Relaxed crystal structures

WCo2B4 (Immm), relaxed in r2SCAN:
{"group": "Immm", "cell": {"a": 3.011, "b": 3.057, "c": 12.358}, "sites": [["W", "2a", 0, 0, 0], ["Co", "4j", 0.5, 0, 0.1854], ["B", "4i", 0, 0, 0.4251], ["B", "4j", 0.5, 0, 0.3478]]}

MgCo4B4 (P42/nmc), relaxed in r2SCAN:
{"group": "P4_2/nmc", "origin": 2, "cell": {"a": 4.931, "c": 6.65}, "sites": [["Mg", "2a", 0.75, 0.25, 0.75], ["Co", "8g", 0.25, 0.5054, 0.6069], ["B", "8g", 0.25, 0.0714, 0.9044]]}

HfCo2B2 (I4/mmm), relaxed in r2SCAN:
{"group": "I4/mmm", "cell": {"a": 3.437, "c": 8.464}, "sites": [["Hf", "2a", 0, 0, 0], ["Co", "4d", 0, 0.5, 0.25], ["B", "4e", 0, 0, 0.3836]]}

W3CoB3 (Cmcm), relaxed in r2SCAN:
{"group": "Cmcm", "cell": {"a": 3.167, "b": 8.412, "c": 10.727}, "sites": [["W", "4c", 0, 0.0014, 0.25], ["W", "8f", 0, 0.2886, 0.1063], ["Co", "4a", 0, 0, 0], ["B", "4c", 0, 0.7085, 0.25], ["B", "8f", 0, 0.4151, 0.6022]]}

TiCo2B4 (Immm), relaxed in r2SCAN:
{"group": "Immm", "cell": {"a": 2.987, "b": 3.069, "c": 12.247}, "sites": [["Ti", "2a", 0, 0, 0], ["Co", "4j", 0.5, 0, 0.1857], ["B", "4i", 0, 0, 0.4267], ["B", "4j", 0.5, 0, 0.3497]]}
